Relaxed surfaces of ZnAu7 (C2/m)

Miller indices refer to the conventional cell with roughly a = 9.1 Å, b = 4.1 Å, c = 8.1 Å, beta = 116.6°. A slab's termination, or an adsorbate's site, needn't be the most stable one. Unless it was free, the lattice is the bulk crystal's, which may come from another functional.

A (31-2) slab (35 Au and 5 Zn atoms), relaxed in r2SCAN+rVV10:
40
Lattice="7.5772 0 0 -0.9509 7.5519 0 0 0 23.7831" pbc="T T F"
Au 2.113 2.62 7.112
Au 4.302 0.677 7.157
Au 7.027 1.585 7.169
Au 4.933 3.492 7.171
Au 2.75 5.38 7.17
Au 5.572 6.286 7.176
Au 0.619 7.269 7.151
Zn 0.033 4.422 7.273
Zn 7.538 0.001 9.506
Au 2.654 0.945 9.531
Au 1.078 5.707 9.523
Au 3.902 6.614 9.54
Au 5.465 1.868 9.593
Au 0.529 2.846 9.551
Au 3.266 3.786 9.564
Au 6.001 4.72 9.587
Au 0.998 1.228 11.819
Au 5.931 0.251 11.872
Au 3.811 2.152 11.882
Zn 6.504 3.095 11.892
Au 1.62 4.037 11.901
Au -0.499 5.938 11.912
Au 2.24 6.87 11.892
Au 4.433 4.961 11.964
Au 7.007 1.469 14.196
Au 2.165 2.403 14.219
Au 4.902 3.343 14.232
Au -0.034 4.321 14.19
Au 0.578 7.127 14.243
Au 4.354 0.482 14.26
Au 2.777 5.244 14.252
Zn 5.47 6.188 14.277
Zn 5.398 1.767 16.51
Au 2.682 0.809 16.613
Au 0.499 2.697 16.612
Au 5.981 4.604 16.614
Au 1.13 5.512 16.626
Au 3.861 6.472 16.632
Au 6.485 7.455 16.607
Au 3.319 3.569 16.671

A (112) slab (35 Au and 5 Zn atoms), relaxed in r2SCAN+rVV10:
40
Lattice="5.0414 0 0 0.02 11.3912 0 0 0 23.6896" pbc="T T F"
Au 3.267 0.023 7.142
Au 3.28 2.922 7.116
Au 0.764 4.307 7.139
Au 0.768 7.107 7.104
Au 3.249 8.462 7.117
Au 0.757 1.436 7.163
Zn 3.288 5.672 7.23
Au 0.791 9.932 7.157
Au 1.625 2.856 9.547
Au 4.158 4.28 9.523
Au 1.678 5.761 9.485
Au 4.186 7.133 9.485
Zn 1.655 8.542 9.454
Au 4.134 9.947 9.477
Au 4.144 1.404 9.562
Au 1.587 11.329 9.562
Zn 0 0 11.845
Au 0.01 5.696 11.845
Au 2.539 7.142 11.798
Au 0.081 8.622 11.76
Au 2.576 9.982 11.816
Au 2.485 1.409 11.873
Au 4.981 2.769 11.929
Au 2.523 4.249 11.891
Au 3.474 0.062 14.128
Au 3.437 8.535 14.142
Au 0.917 9.988 14.127
Au 0.927 1.444 14.213
Zn 3.407 2.85 14.236
Au 0.875 4.258 14.204
Au 3.383 5.63 14.205
Au 0.904 7.111 14.167
Au 4.27 1.459 16.532
Zn 1.773 5.719 16.459
Au 4.304 9.955 16.527
Au 1.794 11.368 16.547
Au 1.812 2.929 16.573
Au 4.294 4.284 16.586
Au 4.297 7.084 16.551
Au 1.781 8.469 16.574

A (111) slab (56 Au and 8 Zn atoms), relaxed in r2SCAN+rVV10:
64
Lattice="8.9989 0 0 -1.8293 9.9154 0 0 0 26.2875" pbc="T T F"
Zn 0.464 0.054 7.573
Au 3.001 0.52 7.623
Au 0.251 7.784 7.807
Au 1.207 2.605 7.858
Au 1.878 5.525 7.998
Au 3.795 3.268 8.134
Au 2.935 8.223 8.102
Au 5.522 1.009 8.524
Au 4.575 5.982 8.54
Au 5.557 8.701 8.736
Au 6.349 3.731 8.911
Au 7.223 6.425 9.178
Au 8.107 1.509 9.287
Au -0.029 4.274 9.664
Au -0.93 9.073 9.964
Zn 0.871 6.83 10.216
Zn 1.802 1.843 10.295
Au 2.706 4.603 10.534
Au 1.768 9.641 10.475
Au 4.442 2.434 10.87
Au 3.485 7.436 10.866
Au 5.366 5.183 11.234
Au 6.29 0.177 11.251
Au 7.199 2.957 11.601
Au 6.218 7.873 11.666
Au -0.001 0.727 12.027
Au -0.902 5.71 11.963
Au 0.946 3.419 12.342
Au 0.122 8.367 12.451
Au 1.84 6.147 12.743
Au 2.739 1.207 12.796
Zn 3.582 3.937 13.126
Zn 2.73 8.913 13.161
Au 5.403 1.728 13.492
Au 4.473 6.704 13.544
Au 6.191 4.483 13.837
Au 5.367 9.431 13.945
Au 8.144 2.208 14.261
Au 7.215 7.141 14.325
Au 0.095 4.977 14.621
Au -0.886 9.893 14.687
Au 1.852 2.758 15.036
Au 0.947 7.667 15.053
Au 3.701 0.501 15.417
Au 2.828 5.415 15.422
Au 4.545 3.209 15.813
Au 3.607 8.247 15.753
Zn 6.341 1.092 15.992
Zn 5.442 6.02 16.071
Au 7.243 3.777 16.323
Au 6.342 8.576 16.624
Au 0.035 1.426 17.001
Au -0.91 6.426 17.11
Au -0.036 9.119 17.376
Au 0.756 4.15 17.552
Au 1.738 6.869 17.748
Au 2.62 1.926 17.763
Au 3.378 4.628 18.185
Au 2.518 9.582 18.154
Au 4.434 7.326 18.289
Au 6.935 0.331 18.429
Au 6.062 5.066 18.48
Au 5.141 2.415 18.664
Zn 7.678 2.881 18.714

A (023) slab (98 Au and 14 Zn atoms), relaxed in r2SCAN+rVV10:
112
Lattice="9.4833 0 0 2.1047 18.3624 0 0 0 25.0409" pbc="T T F"
Zn 11.393 18.258 7.451
Au 3.843 5.096 7.627
Au 4.966 14.327 7.551
Au 2.446 15.603 7.72
Au 6.87 1.018 7.824
Au 1.259 6.242 7.854
Au 9.388 16.644 7.899
Au 4.337 2.356 8.005
Au 7.944 10.21 7.974
Au 5.45 11.586 8.016
Au 8.282 7.471 8.066
Au 1.713 3.522 8.166
Au 2.817 12.827 8.176
Au 5.694 8.737 8.346
Au 6.744 17.93 8.304
Au 2.074 0.749 8.554
Zn 9.894 14.054 8.638
Zn 8.73 4.802 8.701
Au 3.231 10.064 8.734
Au 7.255 15.222 8.786
Au 6.138 5.978 8.868
Au 10.212 11.322 9.014
Au 9.112 2.048 9.054
Au 3.513 7.286 9.284
Au 4.658 16.426 9.342
Au 6.658 3.303 9.412
Au 7.762 12.589 9.383
Au 10.44 8.533 9.511
Au 2.077 17.531 9.906
Au 4.192 4.284 10.246
Au 5.262 13.503 10.195
Zn 6.912 0.305 10.345
Zn 7.962 9.383 10.368
Au 1.515 5.466 10.524
Au 2.554 14.676 10.458
Au 4.419 1.402 10.677
Au 5.473 10.573 10.696
Au 9.358 15.875 10.718
Au 8.361 6.664 10.795
Au 1.829 2.657 10.967
Au 2.879 11.879 10.97
Au 5.779 7.799 11.125
Au 6.845 17.004 11.13
Au 8.727 3.925 11.333
Au 9.783 13.126 11.315
Au 3.18 9.028 11.495
Au 4.309 18.229 11.565
Zn 6.256 5.109 11.762
Au 10.104 10.222 11.784
Zn 7.287 14.276 11.754
Au 9.043 1.098 11.865
Au 6.525 2.341 12.217
Au 3.681 6.21 12.162
Au 7.629 11.504 12.158
Au 4.73 15.375 12.172
Au 1.03 7.402 12.52
Au 2.082 16.583 12.52
Au 5.019 12.462 12.824
Au 3.914 3.299 12.883
Au 7.863 8.593 12.879
Au 8.918 17.79 12.869
Au 2.501 13.706 13.176
Zn 4.256 0.527 13.287
Au 1.439 4.581 13.257
Zn 5.288 9.695 13.279
Au 8.363 5.776 13.546
Au 9.339 14.937 13.476
Au 1.761 1.678 13.726
Au 2.817 10.878 13.708
Au 5.764 7.005 13.916
Au 6.803 16.162 13.911
Au 8.665 2.925 14.071
Au 9.714 12.147 14.074
Au 3.183 8.139 14.246
Au 6.07 4.231 14.345
Au 4.29 17.291 14.323
Au 7.125 13.401 14.364
Au 10.029 9.337 14.517
Au 8.989 0.128 14.583
Zn 3.582 5.421 14.673
Zn 4.632 14.498 14.696
Au 6.281 1.3 14.846
Au 7.352 10.52 14.795
Au 2.088 15.634 15.135
Au 1.103 6.27 15.529
Au 4.885 11.501 15.629
Au 3.781 2.215 15.658
Au 8.99 16.739 15.698
Au 8.031 7.518 15.757
Au 1.331 3.481 16.027
Au 2.432 12.756 15.987
Au 5.405 8.825 16.173
Au 8.313 4.739 16.307
Zn 2.814 10.001 16.34
Au 6.394 17.944 16.255
Zn 1.649 0.749 16.403
Au 9.469 14.055 16.487
Au 5.85 6.066 16.695
Au 6.905 15.236 16.737
Au 8.727 1.977 16.865
Au 9.831 11.281 16.874
Au 6.093 3.217 17.025
Au 3.262 7.332 16.975
Au 7.207 12.447 17.036
Au 3.599 4.593 17.066
Au 4.26 16.522 17.142
Au 10.284 8.561 17.187
Au 4.674 13.785 17.217
Au 11.203 17.563 17.32
Au 7.7 9.707 17.413
Au 6.578 0.477 17.49
Zn 2.255 14.908 17.59

A (51-2) slab (49 Au and 7 Zn atoms), relaxed in r2SCAN+rVV10 with the first 24 atoms held:
56
Lattice="7.5772 0 0 3.3409 10.5742 0 0 0 25.2432" pbc="T T F"
Au 7.108 1.333 10.546
Au 6.076 3.985 10.51
Au 4.964 6.647 10.506
Au 3.932 9.3 10.47
Au 4.386 1.782 11.348
Au 3.257 4.478 11.282
Zn 2.268 7.069 11.348
Au 8.856 9.659 11.414
Au 1.664 2.231 12.15
Au 8.181 4.838 12.226
Au 7.149 7.49 12.19
Au 6.037 10.153 12.186
Zn 0 0 13.028
Au 5.459 5.287 13.028
Au 4.33 7.984 12.962
Au 6.588 2.59 13.094
Au 2.737 5.736 13.829
Au 4.881 0.422 13.87
Au 3.769 3.084 13.866
Au 9.254 8.343 13.906
Au 2.062 0.915 14.642
Zn 8.65 3.505 14.708
Au 6.532 8.792 14.708
Au 7.661 6.096 14.774
Au 1.541 2.177 7.34
Au 5.929 10.148 7.317
Au 8.139 4.768 7.427
Au 7.088 7.462 7.365
Au 6.468 2.594 7.903
Au 5.449 5.28 7.933
Au 4.384 7.953 7.862
Zn 7.579 0.025 8.05
Au 4.968 0.457 8.661
Au 3.843 3.128 8.732
Au 2.832 5.783 8.704
Au 9.387 8.457 8.665
Au 2.264 0.976 9.714
Zn 1.202 3.557 9.726
Au 6.716 8.886 9.733
Au 7.855 6.216 9.796
Au 3.79 9.248 15.438
Au 6.961 1.26 15.524
Au 5.933 3.923 15.492
Au 4.814 6.598 15.477
Au 4.336 1.73 16.544
Au 3.228 4.442 16.473
Zn 9.767 7.012 16.639
Au 8.866 9.621 16.717
Au 1.697 2.212 17.234
Au 8.245 4.878 17.293
Au 7.199 7.514 17.265
Au 6.119 10.141 17.281
Zn 0.224 0.056 17.764
Au 6.632 2.653 17.936
Au 5.53 5.343 17.896
Au 4.39 8.001 17.867

A (312) slab (49 Au and 7 Zn atoms), relaxed in r2SCAN+rVV10 with the first 24 atoms held:
56
Lattice="7.6115 0 0 3.3523 10.5649 0 0 0 25.1422" pbc="T T F"
Au 2.097 0.756 10.504
Au 8.686 3.496 10.481
Au 7.664 6.236 10.457
Zn 6.557 8.779 10.481
Au 4.85 0.399 11.299
Au 3.81 3.048 11.337
Au 2.747 5.73 11.298
Au 9.318 8.379 11.336
Au 4.46 8.022 12.131
Zn 0 0 12.154
Au 6.504 2.543 12.178
Au 5.482 5.282 12.154
Au 1.646 2.186 12.972
Au 8.217 4.835 13.011
Au 7.154 7.517 12.972
Au 6.114 10.166 13.01
Zn 4.407 1.786 13.828
Au 2.278 7.069 13.828
Au 8.867 9.809 13.805
Au 3.299 4.329 13.851
Au 6.053 3.972 14.646
Au 3.95 9.303 14.645
Au 7.169 1.387 14.684
Au 5.012 6.621 14.685
Au 0.112 0.036 7.284
Au 6.666 2.723 7.297
Au 4.446 7.849 7.291
Zn 5.699 5.332 7.447
Au 8.302 4.908 7.932
Au 7.201 7.471 7.882
Au 1.739 2.237 7.956
Au 6.133 10.068 7.994
Au 3.357 4.479 8.542
Zn 9.808 7.02 8.545
Au 4.36 1.735 8.647
Au 8.782 9.584 8.655
Au 7.002 1.251 9.726
Au 5.927 3.93 9.701
Au 4.886 6.576 9.71
Au 3.787 9.169 9.685
Au 2.395 1.051 15.401
Zn 1.221 3.589 15.447
Au 7.786 6.155 15.43
Au 6.733 8.855 15.437
Au 4.973 0.504 16.452
Au 3.929 3.199 16.507
Au 2.868 5.752 16.472
Au 9.373 8.388 16.474
Zn 5.506 5.303 17.105
Au 7.591 0.006 17.245
Au 6.504 2.675 17.287
Au 4.393 7.914 17.268
Au 1.601 2.254 17.764
Au 8.142 4.812 17.809
Au 7.034 7.393 17.828
Au 6.016 10.132 17.803

A (510) slab (49 Au and 7 Zn atoms), relaxed in r2SCAN+rVV10:
56
Lattice="8.0448 0 0 -2.0337 10.9013 0 0 0 25.0116" pbc="T T F"
Au -0.031 1.73 7.535
Au 4.391 7.79 7.822
Au -0.435 7.795 7.86
Au 1.984 3.543 8.044
Au 1.98 6.425 8.087
Zn 5.993 3.132 8.151
Au 6.014 10.005 8.251
Au 4.344 5.091 8.445
Au 1.962 9.193 8.374
Au 5.664 0.575 8.549
Au -0.389 5.106 8.494
Au 2.33 0.694 8.647
Zn 5.982 6.977 9.662
Au 4.03 2.608 9.76
Au 0.052 2.707 10.082
Au -0.147 9.244 10.23
Au 4.131 9.164 10.226
Au 2.056 4.654 10.614
Au 6.02 4.507 10.727
Au 4.072 0.001 10.864
Zn -0.005 0.059 11.106
Au 0.031 6.444 11.245
Au 3.987 6.466 11.345
Au 2.031 1.777 11.686
Au 6.099 1.777 11.745
Au 1.985 8.28 12.021
Au 6.036 8.258 12.072
Zn 0 3.729 12.506
Au 4.022 3.729 12.506
Au -0.025 10.101 12.94
Au 4.026 10.079 12.99
Au 1.946 5.681 13.266
Au 6.014 5.68 13.325
Au 4.058 0.992 13.666
Au -0.031 1.014 13.767
Zn 0.005 7.399 13.906
Au 3.972 7.456 14.147
Au 2.024 2.951 14.284
Au 5.988 2.804 14.398
Au 6.158 9.115 14.782
Au 1.88 9.195 14.786
Au -0.052 4.751 14.93
Zn 2.063 0.481 15.35
Au 4.015 4.849 15.252
Au 5.715 6.764 16.365
Au 0.389 2.351 16.518
Au 2.381 6.883 16.462
Au 3.701 2.367 16.566
Au 4.049 9.166 16.637
Au -0.003 8.354 16.76
Au 6.065 1.033 16.925
Zn 2.051 4.325 16.861
Au 6.061 3.914 16.968
Au -1.598 10.564 17.151
Au 1.62 10.569 17.189
Au 0.031 5.728 17.476

A (31-3) slab (35 Au and 5 Zn atoms), relaxed in r2SCAN+rVV10 with the first 15 atoms held:
40
Lattice="7.6115 0 0 -3.4606 8.5266 0 0 0 24.3137" pbc="T T F"
Zn 2.149 4.625 10.221
Au -0.612 5.541 10.449
Au 4.246 6.39 10.647
Au 1.552 7.312 10.982
Au -1.183 8.238 11.258
Au 7.154 0.638 11.533
Au 4.46 1.56 11.869
Au 1.707 2.408 12.067
Zn -1.055 3.325 12.295
Au 3.795 4.241 12.523
Au 1.042 5.089 12.721
Au -1.652 6.011 13.056
Au 3.224 6.938 13.332
Au 0.489 7.864 13.607
Au 1.256 0.259 13.942
Au 1.011 2.497 7.365
Au 5.996 3.515 7.547
Au 3.277 4.235 7.792
Au 0.587 5.173 7.826
Zn -2.239 6.013 8.167
Au 2.671 6.9 8.298
Au -0.124 7.713 8.528
Au 0.664 0.065 8.735
Au 5.546 1.003 9.01
Au 2.84 1.827 9.367
Au 0.044 2.842 9.894
Au 4.882 3.653 10.05
Au 6.103 1.136 14.11
Zn 3.34 2.099 14.289
Au 0.502 3.037 14.466
Au 5.3 3.851 14.949
Au 2.638 4.725 15.266
Au -0.083 5.551 15.625
Au 4.779 6.498 15.755
Au 2.106 7.394 16.03
Au -0.688 8.135 16.317
Zn 0.087 0.439 16.458
Au 4.765 1.485 16.572
Au 2.134 2.269 16.646
Au -0.547 2.889 16.963

A (113) slab (42 Au and 6 Zn atoms), relaxed in r2SCAN+rVV10 with the first 18 atoms held:
48
Lattice="5.0414 0 0 -1.5927 14.4403 0 0 0 25.0577" pbc="T T F"
Au 0.922 10.24 10.552
Au 3.439 8.82 10.808
Au 0.914 7.4 11.063
Au 3.369 5.944 11.329
Au 0.872 4.588 11.497
Zn 3.429 3.2 11.732
Au 0.944 1.812 11.967
Au 3.488 0.457 12.135
Au -0.69 13.44 12.401
Au 1.826 12.02 12.657
Au -0.699 10.601 12.912
Au 1.756 9.144 13.178
Au -0.741 7.788 13.346
Zn 1.816 6.4 13.581
Au 4.373 5.013 13.816
Au 1.876 3.657 13.984
Au 4.331 2.2 14.25
Au 1.806 0.78 14.505
Au 1.66 2.09 7.332
Au 4.213 0.776 7.597
Au -0.017 13.738 7.561
Au 2.499 12.462 7.709
Zn 0.037 11.143 8.05
Au 2.581 9.799 8.195
Au 0.047 8.507 8.366
Au 2.54 7.064 8.661
Au -0.016 5.745 8.873
Au 2.487 4.305 9.008
Au -0.067 2.969 9.359
Au 2.595 1.511 9.777
Zn 0.125 0.038 9.965
Au 0.984 13.08 10.124
Au 3.499 11.7 10.301
Au 2.696 13.809 14.762
Au 0.091 12.366 15.034
Zn 0.023 9.591 15.248
Au 2.563 10.953 15.16
Au 2.908 8.1 15.774
Au 0.337 6.748 15.983
Au 2.75 5.36 16.158
Au 0.202 3.955 16.412
Au 2.692 2.625 16.641
Au 0.147 1.194 16.93
Au 1.058 14.354 17.131
Zn -1.434 13.015 17.287
Au 1.021 9.01 17.489
Au 3.667 10.395 17.652
Au 1.161 11.726 17.657

A (31-4) slab (42 Au and 6 Zn atoms), relaxed in r2SCAN+rVV10:
48
Lattice="7.6115 0 0 -0.2562 10.0435 0 0 0 25.6225" pbc="T T F"
Au 4.73 6.164 7.538
Au 2.084 6.733 7.96
Au 7.054 7.485 8.153
Au 4.251 3.423 8.466
Zn 4.126 8.505 8.455
Au 1.467 9.286 8.725
Au 1.611 4.156 8.897
Au 6.262 9.957 9.099
Au 6.583 4.883 9.18
Au 3.854 0.828 9.462
Au 1.08 1.615 9.936
Au 3.789 5.667 10.077
Zn 0.876 6.555 10.332
Au 6.014 2.385 10.409
Au 5.803 7.431 10.705
Au 3.016 8.217 11.003
Au 3.188 3.157 11.158
Au 0.348 9.084 11.44
Au 0.388 4.088 11.47
Au 5.218 9.963 11.858
Zn 5.419 4.906 12.007
Au 2.776 0.679 12.297
Au 2.481 5.72 12.492
Au 0.087 1.57 12.762
Au 7.417 6.612 12.86
Au 5.023 2.463 13.131
Au 4.727 7.503 13.326
Zn 2.085 3.277 13.615
Au 2.029 8.263 13.764
Au 7.115 4.094 14.152
Au 6.899 9.142 14.182
Au 4.315 5.025 14.464
Au 4.231 10.009 14.62
Au 1.7 0.751 14.917
Au 1.489 5.797 15.213
Zn 6.627 1.627 15.291
Au 3.715 2.516 15.546
Au 6.423 6.568 15.686
Au 3.649 7.354 16.16
Au 0.921 3.299 16.442
Au 0.985 8.269 16.524
Au 5.892 4.027 16.726
Au 5.78 8.939 16.898
Au 3.252 4.759 17.156
Zn 3.121 9.721 17.168
Au 0.449 0.697 17.47
Au 5.419 1.449 17.662
Au 2.773 2.018 18.084

A (11-1) slab (42 Au and 6 Zn atoms), relaxed in r2SCAN+rVV10:
48
Lattice="7.5772 0 0 0.2441 10.0798 0 0 0 24.7934" pbc="T T F"
Zn 7.566 0.214 7.491
Au 2.555 0.952 7.723
Au 2.867 6.051 7.79
Au 5.356 1.639 8.015
Au 0.715 7.77 8.24
Au 0.432 2.653 8.261
Au 5.693 6.718 8.281
Au 3.149 3.464 8.71
Au 3.447 8.533 8.709
Au 5.864 4.108 9.15
Au 6.116 9.255 9.254
Au 0.862 5.162 9.515
Au 1.223 10.068 9.897
Au 3.796 0.798 10.255
Au 3.915 5.791 10.302
Zn 6.508 1.66 10.637
Zn 6.622 6.689 10.756
Au 1.594 2.536 11.002
Au 1.737 7.45 11.058
Au 4.405 3.259 11.498
Au 4.504 8.27 11.537
Au 7.067 4.181 11.852
Au 7.144 9.137 11.952
Au 2.24 4.979 12.397
Au 2.362 10.018 12.397
Au 4.913 0.82 12.841
Au 4.99 5.776 12.942
Au 7.554 1.687 13.257
Au 7.653 6.699 13.296
Au 2.743 2.507 13.736
Au 2.887 7.421 13.791
Zn 5.436 3.268 14.038
Zn 5.55 8.297 14.156
Au 0.565 4.166 14.491
Au 0.684 9.159 14.538
Au 3.502 9.969 14.897
Au 3.618 4.795 15.278
Au 5.942 0.702 15.539
Au 6.193 5.849 15.643
Au 1.034 1.424 16.084
Au 1.331 6.493 16.083
Au 6.364 3.239 16.512
Au 4.049 7.304 16.532
Au 3.765 2.187 16.553
Au 6.702 8.318 16.778
Au 1.614 3.906 17.003
Au 1.926 9.005 17.07
Zn 4.491 9.743 17.303

A (20-3) slab (56 Au and 8 Zn atoms), relaxed in r2SCAN+rVV10:
64
Lattice="8.0647 0 0 -2.0162 12.598 0 0 0 24.818" pbc="T T F"
Zn -0.009 0.155 7.621
Au 1.926 2.139 7.706
Au 6.136 2.177 7.73
Au 0.03 4.191 7.896
Au 4.008 4.023 7.971
Au 6.027 6.041 8.158
Au 2.04 6.119 8.191
Au -0.065 8.081 8.371
Au 4.093 8.109 8.373
Au 2.007 9.937 8.608
Au 6.042 10.221 8.556
Au 0.192 12.041 8.661
Au 3.826 12.044 8.662
Au 4.03 1.513 9.361
Au 0.005 1.797 9.623
Zn 2.004 3.87 9.828
Zn 6.056 3.857 9.848
Au -0.014 5.861 10.199
Au 4.044 5.868 10.162
Au 2.014 7.859 10.533
Au 6.048 7.901 10.479
Au -0.027 9.935 10.651
Au 4.058 9.938 10.652
Au 1.99 11.9 10.976
Au 6.084 11.978 11.008
Au 2.049 1.433 11.421
Au 6.012 1.423 11.412
Au 4.024 3.445 11.611
Au 0.002 3.52 11.793
Au 2.049 5.507 12.129
Au 6.018 5.514 12.133
Zn -0.013 7.576 12.413
Zn 4.045 7.566 12.405
Au 1.984 9.635 12.689
Au 6.079 9.628 12.685
Au 4.03 11.623 13.025
Au 0.008 11.697 13.207
Au 0.037 1.121 13.406
Au 3.999 1.111 13.397
Au 2.042 3.242 13.842
Au 6.013 3.164 13.81
Au -0.026 5.204 14.166
Au 4.059 5.208 14.167
Au 6.049 7.241 14.339
Au 2.018 7.284 14.285
Au 4.047 9.281 14.619
Au -0.012 9.275 14.656
Zn 2.028 11.272 14.99
Zn 6.041 11.285 14.97
Au 6.044 0.747 15.195
Au 2.018 1.031 15.457
Au 0.207 3.099 16.156
Au 3.841 3.101 16.157
Au 2.026 5.205 16.21
Au 6.055 4.921 16.262
Au -0.06 7.033 16.445
Au 4.097 7.061 16.447
Au 1.992 9.023 16.627
Au 6.07 9.101 16.66
Au 0.025 11.119 16.847
Au 4.003 10.952 16.922
Au 4.122 0.406 17.112
Au 7.977 0.367 17.088
Zn 6.057 2.389 17.197

A (111) slab (28 Au and 4 Zn atoms), relaxed in r2SCAN+rVV10 with the first 12 atoms held:
32
Lattice="5.0414 0 0 1.6326 8.8495 0 0 0 25.9209" pbc="T T F"
Au 3.369 4.796 10.907
Au 5.955 6.23 11.274
Au 3.439 7.627 11.635
Au 4.331 0.174 11.997
Au 1.876 1.609 12.364
Au 4.373 2.911 12.777
Zn 1.816 4.27 13.144
Au 4.301 5.629 13.51
Au 1.756 6.931 13.924
Au 4.343 8.365 14.291
Au 0.193 0.912 14.652
Au 2.718 2.309 15.013
Zn 5.03 0.272 7.487
Au 2.603 1.491 7.683
Au 5.07 2.83 7.789
Au 2.544 4.211 8.19
Au 5.031 5.498 8.525
Au 2.501 6.926 8.751
Au 5.033 8.154 9.28
Au 0.957 0.762 9.838
Zn 3.508 2.126 10.184
Au 0.887 3.508 10.496
Au 5.24 3.733 15.398
Au 2.646 5.038 15.748
Zn 5.106 6.412 16.018
Au 2.836 7.812 16.586
Au 3.64 0.313 17.04
Au 1.087 1.621 17.348
Au 3.596 2.962 17.758
Au 1.062 4.211 18.156
Au 3.574 5.656 18.354
Au 6.028 6.893 18.364

A (31-1) slab (70 Au and 10 Zn atoms), relaxed in r2SCAN+rVV10:
80
Lattice="7.6115 0 0 3.0961 14.466 0 0 0 26.4437" pbc="T T F"
Au 9.517 11.155 7.297
Au 6.837 12.148 7.594
Au 1.442 4.898 7.722
Au 4.167 12.829 7.743
Au 6.421 5.635 7.904
Au 9.055 13.744 8.006
Au 3.692 6.374 8.206
Zn 8.459 7.347 8.345
Zn 3.106 0.101 8.408
Au 0.458 0.927 8.584
Au 5.71 8.173 8.568
Au 2.949 8.975 8.673
Au 5.225 1.707 8.856
Au 2.583 2.636 9.042
Au 7.874 9.805 9.076
Au 5.169 10.736 9.399
Au 7.42 3.452 9.462
Au 4.735 4.313 9.801
Au 2.511 11.654 9.936
Au 7.458 12.545 10.284
Au 2.103 5.245 10.357
Au 4.672 13.404 10.533
Au 6.889 6.142 10.64
Zn 9.517 14.306 10.732
Zn 4.165 7.022 10.796
Au 9.061 7.882 11.039
Au 3.676 0.673 11.11
Au 6.311 8.785 11.326
Au 0.924 1.53 11.389
Au 3.591 9.591 11.561
Au 5.819 2.412 11.659
Au 8.478 10.519 11.983
Au 3.098 3.276 12.061
Au 5.686 11.445 12.285
Au 7.936 4.194 12.364
Au 5.186 5.113 12.598
Au 2.984 12.398 12.574
Au 2.438 5.994 13.037
Au 7.833 13.21 12.995
Zn 7.355 6.862 13.222
Zn 5.098 14.095 13.222
Au 6.878 0.513 13.449
Au 4.661 7.729 13.406
Au 1.913 8.61 13.845
Au 4.115 1.326 13.869
Au 6.774 9.529 14.08
Au 1.413 2.278 14.159
Au 4.001 10.447 14.383
Au 6.233 3.204 14.461
Au 8.892 11.312 14.784
Au 3.508 4.132 14.882
Au 8.399 4.938 15.118
Au 6.175 12.193 15.055
Au 3.423 13.05 15.334
Au 5.649 5.842 15.405
Zn 2.934 6.701 15.648
Zn 8.289 13.883 15.712
Au 7.821 7.582 15.804
Au 2.427 0.319 15.911
Au 4.996 8.478 16.087
Au 7.253 1.178 16.16
Au 4.588 2.069 16.507
Au 2.364 9.41 16.643
Au 1.93 2.987 17.045
Au 7.291 10.271 16.981
Au 6.837 3.918 17.368
Au 4.516 11.087 17.401
Au 9.486 12.016 17.587
Au 4.15 4.748 17.771
Au 1.389 5.55 17.876
Au 6.641 12.796 17.859
Zn 3.993 13.622 18.035
Zn 6.252 6.376 18.099
Au 3.407 7.349 18.238
Au 8.751 14.445 18.438
Au 8.289 8.088 18.54
Au 2.932 0.894 18.701
Au 5.657 8.825 18.721
Au 7.874 1.575 18.849
Au 5.193 2.568 19.147

A (22-1) slab (84 Au and 12 Zn atoms), relaxed in r2SCAN+rVV10:
96
Lattice="5.0414 0 0 1.0823 28.9466 0 0 0 25.2878" pbc="T T F"
Au 1.643 3.434 7.348
Au 2.46 0.673 7.607
Au 1.33 12.442 7.72
Au 0.683 15.107 7.735
Au 4.374 26.987 7.801
Au 2.237 9.686 7.905
Au 5.313 24.189 7.975
Au 4.143 4.516 8.16
Zn 3.073 7.147 8.16
Au 2.148 19.024 8.328
Zn 1.106 21.643 8.252
Au 4.953 1.566 8.382
Au 3.117 16.241 8.405
Au 3.8 13.364 8.564
Au 1.825 27.763 8.686
Au 0.473 7.836 8.815
Au 4.717 10.535 8.763
Au 3.568 22.31 8.894
Au 2.756 25.007 8.852
Au 4.669 19.774 9.236
Au 1.633 5.353 9.337
Au 5.6 17.118 9.558
Au 2.642 2.513 9.728
Zn 1.622 14.223 9.941
Zn 4.583 28.703 9.916
Au 2.385 11.472 10.119
Au 5.404 25.922 10.202
Au 3.173 8.662 10.387
Au 1.18 23.135 10.468
Au 4.206 6.055 10.573
Au 2.269 20.57 10.659
Au 5.131 3.338 10.795
Au 3.128 17.838 10.807
Au 4.075 15.072 10.932
Au 0.95 0.577 10.997
Au 4.946 12.392 11.146
Au 2.945 26.872 11.255
Au 0.718 9.553 11.44
Au 3.766 24.006 11.535
Zn 1.608 6.878 11.698
Zn 4.686 21.353 11.819
Au 2.524 4.256 11.944
Au 5.583 18.74 11.947
Au 1.451 15.928 12.081
Au 3.427 1.399 12.152
Au 2.38 13.251 12.319
Au 5.418 27.701 12.399
Au 3.258 10.472 12.603
Au 1.273 24.939 12.685
Au 4.155 7.71 12.888
Au 2.151 22.161 12.968
Au 5.063 5.066 13.135
Au 3.08 19.484 13.207
Au 0.925 2.209 13.344
Au 3.989 16.671 13.34
Zn 4.886 14.058 13.468
Zn 2.923 28.534 13.59
Au 0.765 11.405 13.753
Au 3.813 25.858 13.847
Au 1.586 8.539 14.033
Au 4.627 23.019 14.142
Au 2.498 5.887 14.291
Au 5.498 20.339 14.355
Au 3.359 3.126 14.493
Au 1.403 17.573 14.481
Au 2.262 14.841 14.629
Au 4.284 0.41 14.715
Au 3.351 12.276 14.82
Au 1.358 26.749 14.901
Au 4.168 9.489 15.085
Au 2.146 23.939 15.169
Zn 2.909 21.188 15.347
Zn 4.989 6.709 15.372
Au 0.807 3.952 15.56
Au 3.972 18.293 15.73
Au 1.815 1.112 15.951
Au 4.903 15.637 16.052
Au 1.775 10.404 16.436
Au 0.963 13.102 16.394
Au 4.855 24.876 16.524
Au 4.058 27.575 16.473
Au 2.706 7.648 16.602
Au 5.772 22.047 16.724
Au 3.537 4.899 16.906
Au 1.414 19.17 16.882
Zn 3.425 13.768 17.036
Au 2.383 16.387 16.96
Au 4.347 1.949 17.128
Zn 1.458 28.264 17.127
Au 4.259 11.223 17.313
Au 2.294 25.725 17.382
Au 5.199 8.424 17.487
Au 3.848 20.304 17.553
Au 3.201 22.969 17.568
Au 0.989 5.791 17.681
Au 1.806 3.031 17.94
